Relaxed structures: InAs0.4375P0.5625/In0.3125Al0.4375Ga0.25As on InAs0.4375P0.5625(001)

Each layer is strained to the substrate's lattice, and an alloy is one quasirandom cell.

Bulk In0.3125Al0.4375Ga0.25As, strained in its (001) plane (7 Al, 16 As, 4 Ga and 5 In atoms), relaxed in r2SCAN+rVV10:
32
Lattice="8.4471 0 0 0 8.4471 0 0 0 11.207" pbc="T T T"
Al 0.001 4.252 0.699
Al 4.223 4.255 0.7
Ga 0.002 8.41 0.701
Al 4.222 8.414 0.703
As 6.335 4.221 2.045
As 2.112 4.328 1.985
As 2.124 8.344 2.019
As 6.32 0 2.077
In 2.13 2.128 3.432
Al 6.318 2.129 3.431
Ga 2.125 6.318 3.417
Al 6.32 6.317 3.416
As 0.008 6.332 4.705
As 8.347 2.112 4.815
As 4.212 6.239 4.791
As 4.323 2.211 4.902
In 0.005 4.257 6.308
Al 4.221 4.257 6.303
In 0.008 8.411 6.302
In 4.219 8.415 6.297
As 6.235 4.338 7.73
As 2.206 4.222 7.788
As 6.336 8.344 7.817
As 2.115 0.004 7.87
Ga 2.129 2.126 9.196
In 6.319 2.134 9.185
Ga 2.131 6.323 9.18
Al 6.319 6.322 9.175
As 4.239 6.334 10.541
As 8.436 6.317 10.509
As 0.094 2.121 10.618
As 4.127 2.112 10.652

A superlattice of the two layers (12 Al, 33 As, 6 Ga, 30 In and 15 P atoms), relaxed in r2SCAN:
96
Lattice="8.4471 0 0 0 8.4471 0 0 0 34.7313" pbc="T T T"
In 4.242 4.259 0.729
In 4.284 8.414 0.69
In 8.388 8.427 0.715
In 8.432 4.244 0.754
P 2.122 4.236 2.194
P 6.328 4.251 2.218
As 2.121 8.438 2.191
P 6.327 8.421 2.222
In 6.299 2.114 3.641
In 2.154 2.153 3.692
In 2.114 6.297 3.731
In 6.334 6.333 3.706
P 4.246 2.118 5.169
As 8.431 2.116 5.184
P 4.237 6.33 5.177
P 8.434 6.329 5.177
In 4.265 0 6.633
In 4.27 4.223 6.64
In 8.401 4.272 6.694
In 8.407 8.397 6.686
As 2.129 4.239 8.173
P 6.318 4.239 8.171
As 2.129 8.431 8.175
P 6.319 8.431 8.172
In 6.331 2.117 9.615
In 2.113 2.112 9.706
In 6.288 6.328 9.663
In 2.163 6.334 9.755
As 4.25 2.122 11.222
As 8.419 2.123 11.216
P 4.253 6.323 11.222
As 8.422 6.325 11.218
In 4.272 8.4 12.711
In 8.395 0.001 12.757
In 8.439 4.224 12.799
In 4.233 4.269 12.755
P 2.125 4.239 14.24
P 6.322 4.229 14.247
As 2.125 8.433 14.232
P 6.317 8.439 14.243
In 2.162 2.148 15.727
In 6.282 2.108 15.695
In 6.334 6.337 15.709
In 2.109 6.3 15.772
P 4.232 2.115 17.245
As 8.436 2.11 17.231
P 4.25 6.33 17.21
P 8.416 6.333 17.215
Al 4.251 4.242 18.447
Al 4.24 8.425 18.446
Al 8.413 4.28 18.486
Ga 8.421 8.389 18.517
As 2.119 4.314 19.725
As 2.137 8.356 19.776
As 6.32 4.228 19.851
As 6.295 8.441 19.884
In 2.131 2.132 21.212
Al 6.311 2.13 21.229
Ga 2.136 6.313 21.176
Al 6.307 6.317 21.223
As 0.018 6.331 22.49
As 8.349 2.111 22.609
As 4.2 6.237 22.597
As 4.316 2.212 22.704
In 0.009 4.259 24.111
Al 4.217 4.256 24.113
In 0.013 8.407 24.106
In 4.214 8.415 24.108
As 6.235 4.34 25.542
As 2.207 4.221 25.606
As 6.337 8.343 25.633
As 2.115 0.005 25.693
Ga 2.132 2.128 27.029
In 6.318 2.137 27.013
Ga 2.134 6.32 27.01
Al 6.318 6.32 27.002
As 8.437 6.31 28.339
As 4.24 6.333 28.386
As 0.096 2.129 28.451
As 4.128 2.114 28.501
Ga 0.006 8.409 29.732
Al 0.009 4.254 29.759
Al 4.219 4.258 29.774
Al 4.223 8.412 29.768
As 6.343 0 31.122
As 6.342 4.223 31.111
As 2.109 4.333 31.083
As 2.107 8.34 31.078
In 2.11 2.111 32.516
Al 6.343 2.121 32.491
Ga 2.096 6.337 32.523
Al 6.351 6.326 32.48
As 4.239 6.33 33.822
As 4.338 2.12 33.924
As 8.338 2.124 33.934
As 8.433 6.325 33.859
